Relaxed crystal structures

Ba4PbTe4S (R3m), relaxed in r2SCAN+rVV10:
{"group": "R3m", "cell": {"a": 4.792, "c": 58.921}, "sites": [["Pb", "3a", 0, 0, 0], ["Te", "3a", 0, 0, 0.6974], ["Ba", "3a", 0, 0, 0.3995], ["S", "3a", 0, 0, 0.0956], ["Ba", "3a", 0, 0, 0.7917], ["Te", "3a", 0, 0, 0.494], ["Ba", "3a", 0, 0, 0.1961], ["Te", "3a", 0, 0, 0.8983], ["Ba", "3a", 0, 0, 0.6005], ["Te", "3a", 0, 0, 0.3026]]}

Ba4LaSbTe4 (R3m), relaxed in r2SCAN+rVV10:
{"group": "R3m", "cell": {"a": 4.872, "c": 60.375}, "sites": [["La", "3a", 0, 0, 0], ["Sb", "3a", 0, 0, 0.6929], ["Ba", "3a", 0, 0, 0.3954], ["Te", "3a", 0, 0, 0.0966], ["Ba", "3a", 0, 0, 0.7969], ["Te", "3a", 0, 0, 0.4983], ["Ba", "3a", 0, 0, 0.1986], ["Te", "3a", 0, 0, 0.8999], ["Ba", "3a", 0, 0, 0.6002], ["Te", "3a", 0, 0, 0.3015]]}
